Relaxed structures: R-3m CdCl2(0001) on Immm CsS(010)

7 cells of CdCl2(0001) on 2 of CsS(010), with [5-4-10] along [10-1]; the film is strained by +1.0% and +1.0% in the plane and −0.8% along its normal. The learned potential PET-MAD placed the film on the substrate, for up to three pairs of terminations. DFT then relaxed up to 6 Å on each side of the interface, with the rest of the substrate held and the rest of the film rigid, and the same atoms of each slab alone.

The interface (28 Cd, 56 Cl, 20 Cs and 20 S atoms), relaxed in r2SCAN+rVV10:
124
Lattice="5.1318 8.8855 0 -5.1318 8.8855 0 0 0 53.76" pbc="T T F"
S -2.558 4.446 7.278
S -2.558 13.331 7.278
Cs 0.009 2.439 8.208
Cs 0.008 6.444 8.215
Cs 0.009 11.324 8.208
Cs 0.008 15.329 8.215
S -2.561 4.436 9.399
S -2.561 13.322 9.399
S 0.001 8.881 10.79
S 0.001 17.767 10.79
Cs -2.56 6.81 11.902
Cs 2.572 6.81 11.902
Cs -2.564 10.961 11.898
Cs 2.568 10.961 11.898
S 0 0 12.907
S 0 8.886 12.907
S -2.566 4.443 14.467
S 2.566 4.443 14.467
Cs 0 2.35 15.52
Cs 0 6.535 15.52
Cs 0 11.236 15.52
Cs 0 15.421 15.52
S -2.566 4.443 16.573
S 2.566 4.443 16.573
S 0 0 18.133
S 0 8.886 18.133
Cs -2.569 6.807 19.147
Cs 2.563 6.808 19.135
Cs -2.567 10.966 19.147
Cs 2.562 10.961 19.131
S -0.001 8.886 20.25
S 5.128 8.889 20.249
S 2.512 4.461 21.616
S 2.483 13.286 21.609
Cs -0.067 2.41 22.891
Cs -0.044 6.499 22.882
Cs -0.042 11.299 22.901
Cs -0.078 15.376 22.865
S 2.501 4.433 23.719
S 2.515 13.387 23.707
Cl -0.914 9.535 26.327
Cl 2.01 7.022 26.392
Cl -4.573 8.282 26.355
Cl 2.775 10.76 26.37
Cl -0.171 13.351 26.35
Cl 1.209 3.154 26.477
Cl -1.562 5.811 26.454
Cd 2.03 12.931 27.702
Cd 1.298 9.119 27.829
Cd -1.65 11.662 27.754
Cd -0.908 15.456 27.779
Cd -0.195 1.493 27.909
Cd 0.557 5.314 27.898
Cd -2.37 7.855 27.858
Cl -0.99 3.626 29.247
Cl 2.768 4.883 29.213
Cl 3.512 8.66 29.242
Cl -3.071 9.953 29.23
Cl 0.545 11.245 29.166
Cl 1.272 15.029 29.192
Cl -0.156 7.471 29.268
Cl -0.179 1.502 32.151
Cl 0.554 5.31 32.151
Cl -2.378 7.849 32.151
Cl 1.287 9.118 32.151
Cl -1.645 11.657 32.151
Cl 2.02 12.926 32.151
Cl -0.912 15.465 32.151
Cd -0.913 3.618 33.571
Cd 2.752 4.887 33.571
Cd -0.18 7.426 33.571
Cd 3.485 8.695 33.571
Cd -3.113 9.965 33.571
Cd 0.553 11.234 33.571
Cd 1.286 15.042 33.571
Cl 1.286 3.195 34.991
Cl -1.647 5.734 34.991
Cl 2.019 7.003 34.991
Cl -4.579 8.273 34.991
Cl -0.914 9.542 34.991
Cl 2.752 10.811 34.991
Cl -0.181 13.35 34.991
Cl -0.912 3.618 37.895
Cl 2.754 4.887 37.895
Cl -0.179 7.426 37.895
Cl 3.487 8.695 37.895
Cl -3.111 9.964 37.895
Cl 0.554 11.234 37.895
Cl 1.287 15.042 37.895
Cd 1.286 3.195 39.316
Cd -1.646 5.733 39.316
Cd 2.019 7.003 39.316
Cd -4.579 8.272 39.316
Cd -0.913 9.541 39.316
Cd 2.752 10.811 39.316
Cd -0.18 13.35 39.316
Cl -0.181 1.503 40.735
Cl 0.552 5.311 40.735
Cl -2.38 7.849 40.735
Cl 1.286 9.119 40.735
Cl -1.647 11.658 40.735
Cl 2.019 12.927 40.735
Cl -0.914 15.466 40.735
Cl 1.285 3.193 43.661
Cl -1.647 5.731 43.661
Cl 2.018 7.001 43.661
Cl -4.58 8.27 43.661
Cl -0.914 9.539 43.661
Cl 2.751 10.809 43.661
Cl -0.181 13.348 43.661
Cd -0.183 1.5 45.081
Cd 0.55 5.308 45.081
Cd -2.382 7.847 45.081
Cd 1.283 9.116 45.081
Cd -1.649 11.655 45.081
Cd 2.017 12.924 45.081
Cd -0.916 15.463 45.081
Cl -0.918 3.615 46.507
Cl 2.748 4.884 46.507
Cl -0.185 7.423 46.507
Cl 3.481 8.692 46.507
Cl -3.117 9.961 46.507
Cl 0.549 11.231 46.507
Cl 1.282 15.039 46.507

The strained slab of R-3m CdCl2(0001) alone (28 Cd and 56 Cl atoms), relaxed in r2SCAN+rVV10:
84
Lattice="5.1318 8.8855 0 -5.1318 8.8855 0 0 0 33.6" pbc="T T F"
Cl 1.284 3.198 6.726
Cl -1.649 5.737 6.726
Cl 2.017 7.006 6.726
Cl -4.581 8.276 6.726
Cl -0.916 9.545 6.726
Cl 2.75 10.815 6.726
Cl -0.183 13.353 6.726
Cd -0.181 1.506 8.15
Cd 0.552 5.314 8.15
Cd -2.381 7.853 8.15
Cd 1.285 9.122 8.15
Cd -1.648 11.661 8.15
Cd 2.018 12.93 8.15
Cd -0.915 15.469 8.15
Cl -0.915 3.621 9.566
Cl 2.751 4.89 9.566
Cl -0.182 7.429 9.566
Cl 3.484 8.698 9.566
Cl -3.114 9.968 9.566
Cl 0.551 11.237 9.566
Cl 1.284 15.045 9.566
Cl -0.181 1.505 12.518
Cl 0.553 5.313 12.518
Cl -2.38 7.852 12.518
Cl 1.286 9.121 12.518
Cl -1.647 11.66 12.518
Cl 2.019 12.929 12.518
Cl -0.914 15.468 12.518
Cd -0.915 3.621 13.939
Cd 2.751 4.89 13.939
Cd -0.182 7.429 13.939
Cd 3.484 8.698 13.939
Cd -3.114 9.967 13.939
Cd 0.551 11.237 13.939
Cd 1.284 15.045 13.939
Cl 1.284 3.198 15.358
Cl -1.649 5.737 15.358
Cl 2.017 7.006 15.358
Cl -4.581 8.275 15.358
Cl -0.915 9.545 15.358
Cl 2.75 10.814 15.358
Cl -0.182 13.353 15.358
Cl -0.914 3.62 18.263
Cl 2.752 4.89 18.263
Cl -0.181 7.428 18.263
Cl 3.485 8.698 18.263
Cl -3.113 9.967 18.263
Cl 0.553 11.236 18.263
Cl 1.286 15.045 18.263
Cd 1.284 3.197 19.683
Cd -1.648 5.736 19.683
Cd 2.018 7.005 19.683
Cd -4.581 8.275 19.683
Cd -0.915 9.544 19.683
Cd 2.751 10.814 19.683
Cd -0.182 13.352 19.683
Cl -0.182 1.505 21.102
Cl 0.551 5.314 21.102
Cl -2.382 7.852 21.102
Cl 1.284 9.122 21.102
Cl -1.649 11.66 21.102
Cl 2.017 12.93 21.102
Cl -0.915 15.468 21.102
Cl 1.283 3.195 24.029
Cl -1.649 5.734 24.029
Cl 2.017 7.004 24.029
Cl -4.582 8.273 24.029
Cl -0.916 9.542 24.029
Cl 2.75 10.812 24.029
Cl -0.183 13.35 24.029
Cd -0.184 1.502 25.448
Cd 0.549 5.311 25.448
Cd -2.384 7.849 25.448
Cd 1.282 9.119 25.448
Cd -1.651 11.657 25.448
Cd 2.015 12.927 25.448
Cd -0.918 15.466 25.448
Cl -0.919 3.617 26.874
Cl 2.746 4.887 26.874
Cl -0.186 7.426 26.874
Cl 3.479 8.695 26.874
Cl -3.119 9.964 26.874
Cl 0.547 11.234 26.874
Cl 1.28 15.042 26.874
